Relaxed structures: amorphous Si88Al12 oxynitride with 79% N

A learned potential made each cell by melting and quenching, and DFT then relaxed it at 0 K.

A cell of the glass, with its volume free (Al5N45O12Si36), relaxed in r2SCAN+rVV10:
98
Lattice="10.2825 0 0 0 10.2825 0 0 0 10.2825" pbc="T T T"
N 8.296 4.137 0.023
N 3.013 4.572 0.34
Al 4.193 6.152 0.484
Si 1.488 1.597 0.572
Si 4.153 3.272 0.916
N 5.875 5.557 0.86
N 8.634 7.087 0.899
N 3.171 1.872 1.027
N 0.266 5.548 0.997
N 5.419 0.13 1.067
Si 1.341 4.307 1.064
Si 8.832 5.388 1.126
Si 7.341 8.139 1.103
Si 7.136 0.642 1.196
Al 0.185 7.377 1.157
O 2.923 9.585 1.693
N 8.099 9.614 1.724
Si 3.979 0.542 1.789
O 0.511 1.267 1.858
O 7.151 2.002 2.036
O 3.798 7.063 1.982
Si 6.105 4.875 2.401
N 4.794 3.612 2.466
N 7.836 5.088 2.583
N 6.38 8.117 2.629
Si 2.716 8.284 2.641
N 1.319 3.713 2.721
N 1.058 8.063 2.784
Si 0.375 2.295 3.102
Si 5.056 7.31 3.282
Si 7.68 9.124 3.34
N 4.269 0.922 3.452
Si 7.521 1.971 3.608
N 9.065 2.749 3.63
N 10.107 5.901 3.787
Si 4.625 2.564 3.868
N 5.659 5.786 3.856
Si 8.429 6.013 3.914
N 3.882 8.419 3.946
Si 1.137 4.832 4.039
Si 0.089 7.544 4.078
N 8.619 7.816 4.069
N 7.579 0.343 4.164
O 1.092 1.516 4.324
N 6.266 2.971 4.444
N 2.496 5.655 4.547
Si 4.059 9.973 4.655
Si 6.233 4.618 5.059
N 3.463 2.711 5.212
Si 9.074 3.485 5.181
N 0.383 4.033 5.396
N 7.957 4.975 5.42
Si 2.103 1.605 5.573
N 2.638 10.224 5.636
O 5.291 10.117 5.662
Al 8.359 0.534 5.786
N 0.763 7.622 5.751
O 9.677 9.715 5.901
Si 2.188 6.341 6
O 8.623 2.252 6.091
O 5.071 4.733 6.181
Si 3.729 3.845 6.447
Si 1.949 8.882 6.397
N 3.048 7.607 6.717
Si 9.798 8.438 6.898
N 1.393 2.13 7.032
Si 0.846 3.774 6.996
Si 5.848 9.879 7.15
N 2.32 4.871 7.16
N 7.455 0.077 7.268
Al 8.491 5.542 7.456
N 5.662 8.169 7.492
N 8.589 7.454 7.554
N 0.916 9.23 7.775
O 6.743 2.6 7.958
N 3.946 3.273 8.038
N 9.882 4.399 7.985
Si 4.109 7.648 8.043
Al 0.598 0.943 8.198
N 5.017 0.529 8.414
Si 7.787 1.331 8.389
Si 6.984 7.433 8.422
N 6.958 5.69 8.522
Si 5.259 2.305 8.618
N 9.352 1.81 8.703
Si 3.27 4.715 8.779
N 4.014 6.222 8.948
O 3.391 8.78 9.02
Si 1.811 9.129 9.343
Si 9.588 3.364 9.377
N 1.482 0.428 9.702
N 7.232 0.716 9.836
Si 5.815 9.997 9.752
Si 6.644 4.608 9.861
N 6.492 8.339 9.873
N 5.465 3.23 10.064
O 1.264 7.947 10.238
N 0.805 3.089 10.265

A cell of the glass, with its volume free (Al5N45O12Si36), relaxed in r2SCAN+rVV10:
98
Lattice="10.1564 0 0 0 10.1564 0 0 0 10.1564" pbc="T T T"
Si 4.568 3.593 0.014
Si 1.081 2.009 0.126
Si 9.821 7.125 0.157
O 0.706 3.607 0.305
N 6.914 1.291 0.392
N 5.649 4.954 0.408
Si 6.104 9.885 0.427
N 3.208 4.527 0.518
Si 7.32 4.663 0.554
O 8.175 6.206 0.555
N 4.3 10.155 0.737
N 3.556 7.09 1.105
Si 4.315 5.56 1.345
N 4.697 2.528 1.435
N 7.087 9.033 1.556
N 1.786 1.499 1.689
Si 7.902 7.543 1.665
N 9.573 7.802 1.696
Si 6.365 2.201 1.755
N 7.421 3.567 1.876
Si 3.582 1.192 1.953
O 2.021 8.858 2.102
N 9.478 0.367 2.521
Si 2.829 7.577 2.604
Al 0.367 9.012 2.626
O 9.334 5.355 2.716
Si 7.838 10.091 2.758
Si 0.505 1.512 2.907
N 7.135 6.731 2.895
Si 8.649 3.879 2.962
N 6.607 1.152 3.051
N 4.74 5.532 3.103
N 9.885 2.909 3.416
O 4.339 8.089 3.479
Si 5.621 6.914 3.645
N 3.639 0.854 3.681
N 1.795 6.648 3.711
N 2.978 3.67 3.88
Si 8.368 5.98 3.906
N 7.482 9.398 4.322
N 7.946 4.418 4.439
N 0.702 9.044 4.447
Si 4.415 4.451 4.465
Si 2.158 5.144 4.509
Si 2.891 2.124 4.614
Si 6.586 0.679 4.713
N 1.199 1.57 4.659
Al 3.978 9.344 4.782
N 9.025 7.09 4.979
Si 0.624 7.459 4.982
Si 0.216 3.093 5.075
O 6.251 7.08 5.142
N 7.684 1.747 5.424
N 5.465 3.56 5.447
N 0.839 4.615 5.383
Si 7.63 8.098 5.407
Si 7.189 3.399 5.512
Si 0.997 0.058 5.613
N 3.506 5.436 5.571
N 5.295 0.228 5.749
O 3.988 7.945 6.144
N 2.585 9.802 6.242
N 3.185 2.21 6.381
O 9.657 2.737 6.49
N 1.28 7.229 6.548
Si 3.929 0.713 6.726
Si 8.767 1.345 6.742
Si 4.059 6.437 6.837
N 10.043 0.183 6.883
N 7.395 8.645 6.96
N 7.225 3.964 7.087
Al 0.977 5.395 7.074
Si 5.535 4.047 7.21
Si 2.512 8.27 7.219
O 5.298 5.628 7.383
Al 6.301 10.026 7.634
O 9.628 5.301 7.846
N 7.681 1.149 8.026
Si 2.944 2.921 7.969
Si 8.168 4.834 8.149
N 4.517 0.219 8.195
N 2.006 4.313 8.181
N 3.302 7.073 8.255
O 7.421 6.308 8.416
Si 7.73 7.9 8.417
N 4.62 3.245 8.456
Al 0.059 9.803 8.714
N 9.253 8.216 9.124
N 2.052 9.082 9.097
N 2.46 1.726 9.217
O 6.475 8.929 9.228
Si 3.346 0.195 9.42
Si 8.172 1.889 9.48
N 8.056 3.738 9.504
N 9.818 1.252 9.7
Si 1.727 4.716 9.841
Si 2.584 7.422 9.756
N 1.167 6.373 10.015

A cell of the glass, with its volume free (Al5N45O12Si36), relaxed in r2SCAN+rVV10:
98
Lattice="10.3592 0 0 0 10.3592 0 0 0 10.3592" pbc="T T T"
N 6.832 2.478 0.094
Si 7.759 6.728 0.24
O 10.263 8.767 0.26
N 4.911 4.355 0.594
Si 7.567 1.091 0.742
N 3.26 0.39 0.859
N 9.186 1.11 0.949
N 2.732 8.134 0.886
Si 6.574 3.847 1.072
N 7.464 5.308 1.105
Si 4.053 9.263 1.064
Si 1.985 1.386 1.345
N 2.502 2.973 1.714
N 8.124 7.753 1.651
Si 3.676 4.095 1.791
Si 9.827 8.236 1.755
Al 6.963 9.228 1.762
N 5.241 8.815 2.124
N 0.512 6.923 2.22
Si 2.293 7.112 2.162
N 6.958 0.594 2.267
N 3.077 5.594 2.408
O 6.974 3.258 2.616
N 1.104 1.227 2.792
Al 7.352 6.223 2.756
O 9.778 9.404 2.877
Al 1.328 3.07 3.07
Si 7.38 1.807 3.308
N 10.195 4.191 3.329
N 4.478 3.807 3.42
N 5.643 6.463 3.426
Si 10.243 5.885 3.525
N 3.056 7.951 3.545
Si 4.861 7.997 3.52
Si 10.23 0.44 3.595
Si 4.285 5.488 3.709
N 9.009 1.713 3.9
O 4.173 1.013 3.965
N 8.629 6.201 4.06
Si 4.614 2.542 4.495
Si 9.735 3.139 4.62
O 0.914 6.435 4.694
N 6.333 1.731 4.818
O 1.278 3.126 4.937
Si 2.315 7.223 4.925
N 5.608 8.882 4.87
Si 5.084 0.141 5.023
O 0.323 10.339 5.141
N 3.593 6.001 5.162
Si 8.422 6.815 5.613
N 8.921 8.434 5.72
N 3.867 2.846 6.036
N 1.869 8.417 6.121
Si 0.221 9.046 6.143
Si 7.499 1.921 6.21
N 8.959 3.08 6.161
Si 2.218 3.457 6.308
N 6.748 6.594 6.295
O 8.168 0.481 6.419
Si 5.806 8.078 6.459
N 4.313 0.129 6.572
O 9.286 6.029 6.741
Si 3.724 5.968 6.844
N 2.223 5.123 7.024
N 4.242 7.698 7.038
Si 3.201 9.103 7.063
Si 8.349 9.377 7.065
Si 4.613 1.772 7.282
N 6.312 2.2 7.411
N 1.329 2.559 7.424
Si 6.41 5.427 7.481
Si 10.061 3.017 7.607
N 6.777 8.955 7.663
N 4.85 5.1 7.882
N 9.92 9.188 7.859
Si 9.018 5.542 8.272
N 7.553 4.668 8.371
N 10.297 4.507 8.525
N 9.109 2.078 8.645
Si 1.45 5.303 8.577
N 3.802 1.735 8.748
N 2.615 9.36 8.657
Al 7.373 2.828 8.785
N 1.247 6.999 8.982
Al 2.241 2.661 9.064
Si 10.203 8.031 9.149
N 8.93 6.865 9.344
Si 6.288 8.948 9.321
Si 3.557 0.249 9.505
O 3.828 6.691 9.486
N 2.556 4.423 9.557
Si 4.117 5.078 9.569
Si 2.636 7.819 9.571
N 4.826 9.5 9.85
O 6.44 7.423 9.906
Si 9.968 1.532 9.987
N 1.24 1.6 10.138
O 7.291 9.877 10.315

A cell of the glass, with its volume free (Al5N45O12Si36), relaxed in r2SCAN+rVV10:
98
Lattice="10.2118 0 0 0 10.2118 0 0 0 10.2118" pbc="T T T"
N 3.972 2.081 0.029
N 2.813 5.021 0.05
O 2.063 7.846 0.227
N 1.663 0.404 0.344
Si 8.763 3.146 0.29
N 9.207 1.519 0.541
Si 8.714 5.685 0.634
N 4.601 7.022 0.745
Si 7.515 1.306 0.985
N 7.174 2.984 0.979
Si 6.062 4.264 0.997
N 9.343 7.187 0.989
N 9.666 4.315 1.075
N 7.034 5.636 1.1
Si 6.354 7.238 1.061
O 5.453 9.441 1.389
Si 3.056 7.573 1.526
Si 3.068 4.754 1.739
Si 3.814 2.459 1.804
N 4.672 3.984 1.915
Si 1.279 9.988 1.998
N 2.296 3.278 2.18
Si 9.017 7.942 2.45
N 2.689 9 2.409
N 9.806 9.574 2.391
N 7.327 0.655 2.525
N 2.754 6.235 2.546
N 7.224 7.765 2.542
Al 0.535 3.662 2.628
N 4.407 1.119 2.82
Si 5.751 10.202 2.78
Si 8.871 0.517 3.326
N 1.714 0.847 3.294
Si 3.19 0.056 3.482
N 9.715 2.068 3.764
N 0.749 4.892 4.02
N 9.604 7.391 3.994
Si 6.344 7.52 3.99
N 5.403 8.971 3.981
O 5.498 6.082 4.2
Al 2.096 6.148 4.27
N 8.133 4.907 4.377
Si 9.644 5.711 4.586
Si 0.979 1.475 4.683
N 8.404 9.927 4.796
Al 8.528 3.17 4.852
O 3.371 10.028 5.082
Si 8.795 8.309 5.235
N 7.114 2.16 5.289
N 4.604 3.292 5.409
Si 5.095 4.992 5.397
N 7.297 7.504 5.415
N 3.374 5.39 5.639
Si 4.76 9.339 5.553
N 1.895 7.475 5.667
N 1.875 2.508 5.828
Si 7.614 5.828 5.774
N 0.957 0.259 5.942
Si 7.428 0.598 5.876
Si 5.636 2.135 6.101
N 5.711 0.349 6.18
Si 3.091 3.651 6.158
O 9.451 3.03 6.312
N 9.241 5.892 6.365
O 4.479 7.967 6.403
Si 1.071 8.811 6.388
N 6.322 5.163 6.638
Si 3.218 6.914 6.616
O 9.692 8.44 6.572
Si 1.613 1.323 7.129
O 7.988 0.709 7.426
Si 9.834 3.072 7.833
N 5.754 2.458 7.856
N 3.202 3.628 7.892
O 1.815 8.889 7.875
O 2.924 0.96 8.017
Si 9.765 5.841 7.957
N 0.584 4.479 8.198
N 3.211 6.3 8.211
N 0.45 1.694 8.368
Al 6.954 4.732 8.351
Si 7.174 1.68 8.457
N 8.27 3.152 8.75
Si 2.207 4.822 8.68
O 0.487 6.934 8.653
Si 4.502 3.106 8.896
N 8.393 5.896 9.024
Si 1.091 8.31 9.232
N 9.885 9.268 9.435
O 4.271 9.661 9.433
N 5.391 4.592 9.495
Si 3.171 0.67 9.621
Al 8.605 7.97 9.627
Si 0.118 0.667 9.732
Si 4.135 5.97 9.652
N 6.756 0.705 9.803
N 6.797 8.158 9.858
Si 5.792 9.521 10.006

A cell of the glass, with its volume free (Al5N45O12Si36), relaxed in r2SCAN+rVV10:
98
Lattice="10.2606 0 0 0 10.2606 0 0 0 10.2606" pbc="T T T"
O 3.846 6.443 0.035
O 0.891 6.252 0.16
N 4.839 1.261 0.263
N 1.897 1.986 0.342
N 4.872 3.874 0.338
N 7.059 10.006 0.281
O 7.337 2.424 0.381
Si 8.418 3.66 0.406
N 9.509 8.539 0.546
Si 8.799 10.208 0.497
O 10.059 3.151 0.578
Si 2.448 6.086 0.836
N 4.601 8.878 1.098
Si 5.625 0.027 1.232
Si 0.526 7.63 1.322
Si 1.508 3.265 1.446
Si 6.888 5.954 1.424
N 2.548 4.578 1.502
N 2.22 7.66 1.486
N 7.961 4.583 1.771
N 9.154 0.53 2.005
O 7.379 7.351 1.96
O 5.426 5.756 2.085
Al 4.571 4.241 2.197
Si 3.464 8.488 2.292
Al 8.629 8.346 2.496
N 6.1 0.588 2.8
O 0.982 2.864 2.872
N 10.173 7.436 2.865
O 2.956 9.91 2.852
Si 7.835 0.662 3.164
N 5.845 3.293 3.222
Al 10.181 1.576 3.339
Si 7.526 3.677 3.299
N 8.395 2.232 3.702
N 3.815 7.478 3.666
Si 5.463 1.803 3.903
O 3.515 4.622 3.94
N 8.186 9.416 3.895
N 3.715 1.876 4.113
Si 2.835 0.401 4.279
Si 3.047 6.141 4.447
N 1.122 0.655 4.463
O 7.68 4.843 4.461
Si 0.24 7.197 4.522
N 1.356 5.861 4.784
Si 3.389 3.294 5
Si 4.607 8.092 5.107
N 8.931 7.106 5.338
O 1.053 8.407 5.285
Si 8.067 8.679 5.399
N 3.94 9.682 5.386
N 6.074 1.37 5.499
N 6.234 8.575 5.646
Si 0.587 9.93 5.725
Si 8.338 5.534 5.783
N 1.903 3.208 5.896
N 4.035 6.559 5.919
N 4.576 3.711 6.116
Si 1.045 4.732 6.129
Si 5.493 10.117 6.095
N 9.22 9.85 6.232
N 9.608 4.479 6.404
Al 5.42 5.301 6.489
N 7.122 5.583 6.996
N 1.543 0.286 7.083
Si 6.574 1.799 7.147
Si 1.807 2.05 7.235
N 8.272 1.912 7.342
N 1.716 5.59 7.473
Si 3.224 6.367 7.526
N 5.96 0.273 7.701
Si 9.223 3.325 7.68
Si 8.931 0.349 7.762
Si 4.354 3.41 7.772
N 3.216 2.229 8.238
N 0.509 2.715 8.164
N 4.413 5.194 8.173
Si 1.978 9.234 8.223
N 5.883 2.883 8.314
N 3.122 7.867 8.274
N 0.586 8.349 8.45
N 8.111 9.192 8.36
Si 7.729 5.633 8.637
Al 0.599 6.483 8.576
N 9.056 6.615 8.711
Si 6.584 9.519 8.94
N 8.505 4.13 9.025
O 5.5 8.34 8.999
Si 9.29 8.211 9.053
N 9.629 0.712 9.421
N 2.945 9.935 9.453
Si 0.421 2.006 9.715
Si 4.017 8.536 9.679
Si 3.287 1.302 9.778
Si 5.014 5.348 9.802
N 6.606 5.924 9.919
Si 5.813 2.602 10.044

A cell of the glass, with its volume free (Al5N45O12Si36), relaxed in r2SCAN+rVV10:
98
Lattice="10.1984 0 0 0 10.1984 0 0 0 10.1984" pbc="T T T"
Al 7.732 4.329 0.188
N 6.753 0.226 0.333
N 9.601 4.443 0.294
O 2.555 8.289 0.258
Si 0.3 5.94 0.427
Si 0.15 2.951 0.59
O 1.76 3.09 0.691
Si 3.283 6.859 0.708
N 1.987 5.738 0.762
Si 2.357 9.771 0.869
N 4.266 4.172 1.145
N 6.624 7.378 1.105
N 0.705 0.035 1.188
Al 8.326 8.043 1.233
Si 2.666 4.285 1.386
N 9.719 6.905 1.546
N 6.986 3.774 1.795
Al 6.223 0.548 2.015
N 4.075 7.211 2.227
O 4.882 1.839 2.343
Si 5.311 3.628 2.255
N 3.24 9.829 2.311
N 9.969 2.645 2.352
Si 5.8 7.607 2.625
Si 0.536 0.907 2.691
N 7.693 1.336 2.762
N 8.774 8.909 2.788
Si 8.088 2.958 2.86
Si 10.056 7.749 2.97
O 1.472 8.038 3.042
N 2.257 4.308 3.12
Si 3.074 8.299 3.094
N 5.857 9.292 3.118
Si 3.606 1.041 3.175
N 1.985 1.673 3.314
Si 1.089 3.173 3.526
Si 8.34 0.079 3.72
N 5.067 4.3 3.925
N 6.616 6.79 3.878
N 9.955 0.481 4.179
N 7.896 3.947 4.338
Si 3.404 4.514 4.386
O 9.789 7.052 4.414
Si 6.534 5.205 4.533
O 3.541 8.306 4.641
N 4.324 0.781 4.705
Si 5.671 9.849 4.748
N 0.248 3.1 5.01
N 7.314 0.25 5.097
O 2.957 5.868 5.105
Si 0.15 1.423 5.567
O 2.874 3.369 5.596
Si 8.914 3.617 5.681
Al 7.135 7.537 5.698
Si 3.019 7.295 5.818
Al 3.164 1.473 5.878
Si 0.038 7.276 5.942
N 6.731 5.824 6.141
N 5.774 8.789 6.062
N 1.513 0.798 6.343
N 1.551 8.076 6.32
O 0.407 5.742 6.364
Si 7.386 1.087 6.554
N 8.946 1.905 6.571
O 6.138 2.225 6.597
N 8.936 7.905 6.851
N 8.463 4.238 7.231
N 4.026 7.111 7.166
Si 1.794 9.546 7.238
Si 2.237 3.475 7.31
Si 4.888 8.546 7.452
N 3.415 2.262 7.605
Si 6.958 4.984 7.563
N 3.573 9.761 7.696
Si 5.119 2.837 7.755
N 5.259 4.492 7.816
N 0.624 3.558 7.883
N 2.534 5.022 7.925
Si 0.8 5.325 7.887
N 7.343 0.434 8.099
Si 9.18 2.863 8.218
Si 4.041 5.723 8.161
Si 9.695 8.048 8.411
N 0.646 9.407 8.524
Si 3.768 0.954 8.745
N 6.067 8.235 8.713
N 0.17 6.525 8.957
N 5.182 1.806 9.108
N 7.618 2.962 9.167
O 7.099 5.718 9.197
Si 7.183 9.405 9.226
Si 6.811 1.511 9.401
N 9.853 1.759 9.6
N 4.409 6.384 9.71
N 8.774 8.853 9.725
Si 10.075 0.085 9.81
Si 6.001 6.923 9.823
O 2.873 0.706 10.037
